Relaxed surfaces of IrPt2Mo (C2/m)

Miller indices refer to the conventional cell with roughly a = 4.8 Å, b = 8.3 Å, c = 18.0 Å, beta = 90.0°. A slab's termination, or an adsorbate's site, needn't be the most stable one. Unless it was free, the lattice is the bulk crystal's, which may come from another functional.

A (001) slab (6 Ir, 6 Mo and 12 Pt atoms), relaxed in RPBE:
24
Lattice="4.8477 0 0 -2.4039 4.2097 0 0 0 30.4423" pbc="T T F"
Pt 2.813 2.107 7.253
Pt 0.435 3.487 7.253
Ir 0.451 0.776 7.376
Mo 1.187 2.044 9.447
Pt 3.643 0.667 9.642
Pt -1.227 3.494 9.642
Pt 2.018 0.761 11.869
Pt -0.341 2.13 11.869
Mo 2.064 3.555 11.967
Mo 0.421 0.725 14.136
Ir 2.845 2.102 14.143
Ir 0.415 3.513 14.143
Ir 2.03 0.698 16.299
Ir -0.4 2.109 16.299
Mo 2.023 3.486 16.306
Mo 0.381 0.656 18.475
Pt 2.785 2.081 18.573
Pt 0.426 3.45 18.573
Pt 3.672 0.717 20.8
Pt -1.198 3.544 20.8
Mo 1.258 2.167 20.996
Ir 1.994 3.435 23.067
Pt 2.01 0.724 23.19
Pt -0.368 2.104 23.19

A (001) slab with H2O added as an adsorbate (2 H, 18 Ir, 18 Mo, 1 O and 36 Pt atoms), relaxed in RPBE with the first 36 atoms held:
75
Lattice="-7.2517 4.2097 0 -0.0399 -8.4195 0 0 0 30.4423" pbc="T T F"
Pt -2.075 -6.313 6.003
Pt -4.453 -4.932 6.003
Pt -4.479 -2.103 6.003
Pt -6.857 -0.722 6.003
Pt -2.009 -0.722 6.003
Pt -6.883 2.107 6.003
Ir -6.841 -3.433 6.126
Ir -1.993 -3.433 6.126
Ir -4.397 0.776 6.126
Mo -6.105 -2.165 8.197
Mo -1.257 -2.165 8.197
Mo -3.661 2.044 8.197
Pt -1.267 -4.925 8.392
Pt -3.649 -3.543 8.392
Pt -3.671 -0.716 8.392
Pt -6.053 0.667 8.392
Pt -1.205 0.667 8.392
Pt -6.075 3.494 8.392
Pt -0.38 -6.29 10.619
Pt -5.273 -3.449 10.619
Pt -0.425 -3.449 10.619
Pt -2.784 -2.08 10.619
Pt -2.829 0.761 10.619
Pt -5.188 2.13 10.619
Mo -2.824 -4.865 10.717
Mo -5.228 -0.655 10.717
Mo -0.38 -0.655 10.717
Ir -2.043 -6.317 12.893
Ir -4.473 -4.907 12.893
Mo -6.871 -3.485 12.886
Mo -2.023 -3.485 12.886
Ir -4.447 -2.108 12.893
Ir -6.877 -0.697 12.893
Ir -2.029 -0.697 12.893
Mo -4.427 0.725 12.886
Ir -6.851 2.102 12.893
Ir -0.441 -6.309 15.048
Ir -5.26 -3.511 15.048
Ir -2.816 0.699 15.049
Ir -5.248 2.11 15.048
Mo -2.862 -4.93 15.061
Ir -0.413 -3.513 15.051
Ir -2.846 -2.101 15.051
Mo -5.267 -0.722 15.057
Mo -0.419 -0.722 15.057
Mo -6.911 -3.555 17.219
Mo -2.063 -3.554 17.228
Mo -4.467 0.655 17.22
Pt -2.102 -6.336 17.325
Pt -4.459 -4.968 17.325
Pt -4.506 -2.131 17.326
Pt -6.866 -0.759 17.324
Pt -2.016 -0.758 17.319
Pt -6.91 2.084 17.319
Pt -1.213 -7.699 19.546
Pt -6.085 -4.872 19.546
Pt -3.64 -0.66 19.543
Pt -6.021 0.721 19.542
Pt -1.24 -4.874 19.564
Pt -3.618 -3.497 19.567
Mo -3.629 -6.251 19.746
Mo -6.028 -2.035 19.74
Mo -1.183 -2.035 19.745
Ir -2.879 -4.943 21.838
Ir -5.293 -0.762 21.81
Ir -0.442 -0.759 21.814
Pt -0.399 -6.318 21.929
Pt -5.294 -3.473 21.928
Pt -0.422 -3.471 21.933
Pt -2.804 -2.09 21.931
Pt -2.838 0.718 21.927
Pt -5.222 2.104 21.926
O -2.822 -4.942 24.314
H -3.186 -5.843 24.414
H -1.863 -5.052 24.459

A (001) slab with H2O added as an adsorbate (2 H, 18 Ir, 18 Mo, 1 O and 36 Pt atoms), relaxed in RPBE with the first 36 atoms held:
75
Lattice="-7.2517 4.2097 0 -0.0399 -8.4195 0 0 0 30.4423" pbc="T T F"
Pt -2.075 -6.313 6.003
Pt -4.453 -4.932 6.003
Pt -4.479 -2.103 6.003
Pt -6.857 -0.722 6.003
Pt -2.009 -0.722 6.003
Pt -6.883 2.107 6.003
Ir -6.841 -3.433 6.126
Ir -1.993 -3.433 6.126
Ir -4.397 0.776 6.126
Mo -6.105 -2.165 8.197
Mo -1.257 -2.165 8.197
Mo -3.661 2.044 8.197
Pt -1.267 -4.925 8.392
Pt -3.649 -3.543 8.392
Pt -3.671 -0.716 8.392
Pt -6.053 0.667 8.392
Pt -1.205 0.667 8.392
Pt -6.075 3.494 8.392
Pt -0.38 -6.29 10.619
Pt -5.273 -3.449 10.619
Pt -0.425 -3.449 10.619
Pt -2.784 -2.08 10.619
Pt -2.829 0.761 10.619
Pt -5.188 2.13 10.619
Mo -2.824 -4.865 10.717
Mo -5.228 -0.655 10.717
Mo -0.38 -0.655 10.717
Ir -2.043 -6.317 12.893
Ir -4.473 -4.907 12.893
Mo -6.871 -3.485 12.886
Mo -2.023 -3.485 12.886
Ir -4.447 -2.108 12.893
Ir -6.877 -0.697 12.893
Ir -2.029 -0.697 12.893
Mo -4.427 0.725 12.886
Ir -6.851 2.102 12.893
Ir -0.44 -6.309 15.049
Ir -5.26 -3.511 15.049
Ir -0.413 -3.511 15.049
Ir -2.844 -2.1 15.049
Ir -2.817 0.699 15.048
Ir -5.248 2.11 15.048
Mo -2.862 -4.931 15.059
Mo -5.266 -0.721 15.059
Mo -0.418 -0.721 15.059
Mo -6.91 -3.553 17.223
Mo -2.062 -3.553 17.223
Mo -4.466 0.656 17.224
Pt -2.101 -6.336 17.323
Pt -4.459 -4.967 17.323
Pt -4.505 -2.126 17.322
Pt -6.864 -0.758 17.322
Pt -2.016 -0.758 17.322
Pt -6.909 2.083 17.321
Pt -6.085 -4.877 19.549
Pt -6.023 0.718 19.548
Pt -1.215 -7.702 19.55
Pt -1.237 -4.875 19.551
Pt -3.619 -3.491 19.552
Pt -3.64 -0.666 19.551
Mo -3.629 -6.251 19.747
Mo -6.033 -2.042 19.747
Mo -1.189 -2.043 19.75
Ir -2.891 -4.987 21.815
Ir -5.296 -0.775 21.814
Ir -0.444 -0.773 21.816
Pt -0.403 -6.321 21.938
Pt -5.286 -3.487 21.933
Pt -0.434 -3.487 21.935
Pt -2.801 -2.113 21.943
Pt -2.84 0.723 21.936
Pt -5.21 2.098 21.937
H -4.447 -2.233 25.033
O -3.528 -2.255 25.347
H -3.346 -1.335 25.595

A (001) slab with NH3 added as an adsorbate (3 H, 18 Ir, 18 Mo, 1 N and 36 Pt atoms), relaxed in RPBE with the first 36 atoms held:
76
Lattice="-7.2517 4.2097 0 -0.0399 -8.4195 0 0 0 30.4423" pbc="T T F"
Pt -2.075 -6.313 6.003
Pt -4.453 -4.932 6.003
Pt -4.479 -2.103 6.003
Pt -6.857 -0.722 6.003
Pt -2.009 -0.722 6.003
Pt -6.883 2.107 6.003
Ir -6.841 -3.433 6.126
Ir -1.993 -3.433 6.126
Ir -4.397 0.776 6.126
Mo -6.105 -2.165 8.197
Mo -1.257 -2.165 8.197
Mo -3.661 2.044 8.197
Pt -1.267 -4.925 8.392
Pt -3.649 -3.543 8.392
Pt -3.671 -0.716 8.392
Pt -6.053 0.667 8.392
Pt -1.205 0.667 8.392
Pt -6.075 3.494 8.392
Pt -0.38 -6.29 10.619
Pt -5.273 -3.449 10.619
Pt -0.425 -3.449 10.619
Pt -2.784 -2.08 10.619
Pt -2.829 0.761 10.619
Pt -5.188 2.13 10.619
Mo -2.824 -4.865 10.717
Mo -5.228 -0.655 10.717
Mo -0.38 -0.655 10.717
Ir -2.043 -6.317 12.893
Ir -4.473 -4.907 12.893
Mo -6.871 -3.485 12.886
Mo -2.023 -3.485 12.886
Ir -4.447 -2.108 12.893
Ir -6.877 -0.697 12.893
Ir -2.029 -0.697 12.893
Mo -4.427 0.725 12.886
Ir -6.851 2.102 12.893
Ir -0.41 -3.509 15.049
Ir -2.843 -2.096 15.049
Ir -2.812 0.701 15.047
Ir -5.248 2.115 15.047
Ir -0.441 -6.307 15.051
Mo -2.861 -4.93 15.054
Ir -5.258 -3.511 15.051
Mo -5.265 -0.72 15.056
Mo -0.416 -0.717 15.061
Mo -6.909 -3.551 17.234
Mo -2.057 -3.545 17.224
Mo -4.465 0.658 17.215
Pt -2.102 -6.336 17.321
Pt -4.459 -4.968 17.321
Pt -4.506 -2.125 17.318
Pt -6.862 -0.757 17.318
Pt -2.013 -0.754 17.325
Pt -6.908 2.087 17.325
Pt -1.235 -4.871 19.54
Pt -3.617 -3.489 19.54
Pt -3.637 -0.658 19.539
Pt -6.018 0.724 19.539
Pt -1.207 -7.708 19.576
Pt -6.094 -4.872 19.576
Mo -3.622 -6.241 19.735
Mo -6.029 -2.037 19.746
Mo -1.189 -2.049 19.739
Ir -2.878 -4.959 21.805
Ir -5.278 -0.745 21.806
Pt -0.393 -6.275 21.942
Pt -5.252 -3.455 21.941
Pt -0.421 -3.486 21.908
Pt -2.815 -2.096 21.911
Ir -0.393 -0.68 21.867
Pt -2.843 0.744 21.921
Pt -5.193 2.108 21.924
N -0.438 -0.739 24.07
H -1.015 -1.526 24.371
H -0.835 0.128 24.435
H -6.743 3.354 24.434

A (001) slab with NH3 added as an adsorbate (3 H, 18 Ir, 18 Mo, 1 N and 36 Pt atoms), relaxed in RPBE with the first 36 atoms held:
76
Lattice="-7.2517 4.2097 0 -0.0399 -8.4195 0 0 0 30.4423" pbc="T T F"
Pt -2.075 -6.313 6.003
Pt -4.453 -4.932 6.003
Pt -4.479 -2.103 6.003
Pt -6.857 -0.722 6.003
Pt -2.009 -0.722 6.003
Pt -6.883 2.107 6.003
Ir -6.841 -3.433 6.126
Ir -1.993 -3.433 6.126
Ir -4.397 0.776 6.126
Mo -6.105 -2.165 8.197
Mo -1.257 -2.165 8.197
Mo -3.661 2.044 8.197
Pt -1.267 -4.925 8.392
Pt -3.649 -3.543 8.392
Pt -3.671 -0.716 8.392
Pt -6.053 0.667 8.392
Pt -1.205 0.667 8.392
Pt -6.075 3.494 8.392
Pt -0.38 -6.29 10.619
Pt -5.273 -3.449 10.619
Pt -0.425 -3.449 10.619
Pt -2.784 -2.08 10.619
Pt -2.829 0.761 10.619
Pt -5.188 2.13 10.619
Mo -2.824 -4.865 10.717
Mo -5.228 -0.655 10.717
Mo -0.38 -0.655 10.717
Ir -2.043 -6.317 12.893
Ir -4.473 -4.907 12.893
Mo -6.871 -3.485 12.886
Mo -2.023 -3.485 12.886
Ir -4.447 -2.108 12.893
Ir -6.877 -0.697 12.893
Ir -2.029 -0.697 12.893
Mo -4.427 0.725 12.886
Ir -6.851 2.102 12.893
Ir -0.44 -6.31 15.049
Ir -0.414 -3.512 15.047
Ir -2.842 -2.099 15.049
Ir -2.817 0.697 15.049
Ir -5.248 2.11 15.048
Mo -2.861 -4.933 15.06
Ir -5.26 -3.512 15.05
Mo -5.267 -0.721 15.058
Mo -0.419 -0.72 15.059
Mo -2.06 -3.551 17.224
Mo -6.906 -3.549 17.222
Mo -4.463 0.66 17.221
Pt -2.099 -6.335 17.33
Pt -4.458 -4.968 17.319
Pt -4.502 -2.123 17.316
Pt -6.867 -0.759 17.323
Pt -2.007 -0.746 17.335
Pt -6.907 2.084 17.318
Pt -6.084 -4.88 19.547
Pt -3.62 -3.494 19.535
Pt -3.64 -0.673 19.538
Pt -6.024 0.714 19.54
Pt -1.199 -7.689 19.592
Pt -1.229 -4.883 19.578
Mo -3.639 -6.255 19.743
Mo -6.04 -2.044 19.748
Mo -1.192 -2.05 19.731
Ir -2.927 -4.989 21.809
Ir -5.276 -0.776 21.795
Ir -0.456 -0.807 21.803
Pt -5.278 -3.513 21.925
Pt -0.437 -3.5 21.922
Pt -2.817 -2.137 21.935
Pt -2.882 0.693 21.934
Pt -5.237 2.08 21.944
Pt -0.446 -6.364 22.002
N -0.532 -6.314 24.278
H -1.305 -6.887 24.618
H -0.66 -5.355 24.604
H -6.903 -2.469 24.642
